Relaxed point defects in ThPtGe (P63/mmc)

Each is one defect in a periodic cell, named by the atoms that it adds and removes. Nearby atoms may have rearranged, and its site needn't be the most stable one. Unless it was free, the lattice is the bulk crystal's, which may come from another functional.

One Th vacancy (Ge16Pt16Th15), relaxed in r2SCAN:
47
Lattice="-6.5427 -3.7774 -7.9604 2.1809 11.3323 0 4.3618 22.6646 -15.9207" pbc="T T T"
Ge 0.007 27.779 -22.012
Pt 0.017 25.221 -21.789
Th -2.172 18.892 -19.986
Th -0.019 22.698 -19.901
Pt -2.17 16.378 -18.011
Pt 0.03 20.164 -18.037
Pt 2.131 23.946 -18
Ge -2.23 13.874 -17.781
Ge 0.004 17.638 -17.804
Ge 2.238 21.438 -17.827
Th 2.192 18.933 -15.935
Th 0.045 22.651 -15.935
Th 2.186 26.433 -15.921
Ge -0.032 20.128 -14.069
Ge 2.252 23.891 -14.052
Ge 4.366 27.755 -14.061
Ge -2.192 16.371 -14.037
Pt -2.14 13.846 -13.829
Pt -0.013 17.623 -13.83
Pt 2.146 21.386 -13.844
Pt 4.367 25.238 -13.841
Th -2.161 11.297 -11.941
Th 0 15.11 -11.941
Th 2.161 18.922 -11.941
Pt 0.013 12.597 -10.051
Pt 2.14 16.373 -10.052
Pt -4.367 4.982 -10.04
Pt -2.146 8.834 -10.038
Ge -4.366 2.464 -9.82
Ge -2.252 6.328 -9.829
Ge 0.032 10.092 -9.812
Ge 2.192 13.849 -9.844
Th -2.186 3.786 -7.96
Th 2.181 11.332 -7.96
Th -0.045 7.568 -7.946
Th -2.192 11.287 -7.946
Ge -2.238 8.781 -6.054
Ge -0.004 12.581 -6.077
Ge 2.23 16.345 -6.1
Pt -2.131 6.273 -5.881
Pt 2.17 13.842 -5.87
Pt -0.03 10.056 -5.844
Th -2.181 3.777 -3.98
Th 0.019 7.521 -3.98
Th 2.172 11.327 -3.896
Pt -0.017 4.999 -2.092
Ge -0.007 2.44 -1.869

One Pt vacancy (Ge16Pt15Th16), relaxed in r2SCAN:
47
Lattice="-6.5427 -3.7774 -7.9604 2.1809 11.3323 0 4.3618 22.6646 -15.9207" pbc="T T T"
Pt -0.017 25.164 -21.891
Ge 0.001 27.694 -21.891
Th -2.179 18.885 -19.9
Th 0.007 22.668 -19.894
Th 2.175 26.445 -19.893
Ge -2.189 13.86 -17.898
Pt -2.168 16.377 -17.911
Ge 0.009 17.633 -17.911
Pt -0.004 20.148 -17.868
Ge 2.185 21.394 -17.898
Pt 2.169 23.917 -17.943
Th -0.001 15.112 -15.922
Th -2.181 18.88 -15.928
Th 0.025 22.679 -15.907
Th 4.363 30.189 -15.901
Pt -2.168 13.844 -13.931
Ge -2.187 16.373 -13.931
Pt 0.018 17.615 -13.931
Ge 0.002 20.141 -13.931
Pt 2.182 21.42 -13.931
Ge 2.283 23.983 -13.931
Ge 4.361 27.57 -13.931
Th -2.156 11.347 -11.954
Th 2.182 18.857 -11.961
Th -4.362 7.548 -11.933
Th -0.001 15.112 -11.939
Ge 2.179 13.85 -10.081
Ge -4.37 2.528 -9.964
Pt -4.348 5.044 -9.95
Ge -2.171 6.301 -9.95
Pt -2.185 8.816 -9.993
Ge 0.005 10.061 -9.964
Pt -0.012 12.585 -9.918
Pt 2.181 16.365 -9.908
Th -2.187 3.78 -7.968
Th -4.36 7.552 -7.962
Th -2.174 11.336 -7.967
Th -0.026 7.572 -7.94
Pt -2.183 6.318 -5.97
Ge -2.295 8.879 -5.97
Pt -0.024 10.068 -5.97
Ge 0.009 12.596 -5.97
Pt 2.195 13.859 -5.97
Ge 2.178 16.373 -5.97
Th -0.026 7.572 -4
Pt 0 5.032 -2.033
Ge -0.002 2.517 -1.86

One Ge vacancy (Ge15Pt16Th16), relaxed in r2SCAN:
47
Lattice="-6.5427 -3.7774 -7.9604 2.1809 11.3323 0 4.3618 22.6646 -15.9207" pbc="T T T"
Pt -0.006 25.188 -21.9
Ge 0.014 27.709 -21.891
Th -0.047 22.637 -19.866
Th 2.158 26.438 -19.9
Ge -2.184 13.807 -17.911
Pt -2.187 16.323 -17.911
Ge -0.012 17.619 -17.911
Pt -0.101 20.185 -17.911
Ge 2.141 21.424 -17.911
Pt 2.205 23.938 -17.911
Th -2.228 11.305 -15.955
Th -0.023 15.106 -15.921
Th 4.347 22.647 -15.921
Th 4.381 30.215 -15.912
Pt -2.187 13.855 -13.922
Ge -2.167 16.377 -13.931
Pt 0.008 17.633 -13.931
Ge -0.003 20.146 -13.922
Pt 2.182 21.397 -13.922
Ge 2.169 23.917 -13.947
Pt 4.357 25.18 -13.855
Ge 4.36 27.699 -13.939
Th -2.181 11.332 -11.948
Th 0.047 15.094 -11.907
Th 2.186 18.906 -11.949
Th 4.372 22.713 -11.907
Ge -4.332 2.541 -9.95
Pt -4.404 5.054 -9.95
Ge -2.195 6.29 -9.95
Pt -2.151 8.827 -9.95
Ge 0.035 10.088 -9.95
Pt 0.094 12.646 -9.95
Pt 2.164 16.262 -9.95
Th -4.361 0 -7.953
Th 0.006 7.573 -7.952
Th 2.191 11.381 -7.994
Th 0.047 15.094 -7.994
Pt -2.172 6.301 -5.97
Ge -2.184 8.813 -5.978
Pt 0.001 10.065 -5.979
Ge -0.012 12.584 -5.954
Pt 2.176 13.848 -6.046
Ge 2.179 16.367 -5.962
Th 0.019 7.55 -3.988
Th 2.166 11.314 -3.98
Ge 0.015 2.527 -1.99
Pt 0.026 5.056 -1.99
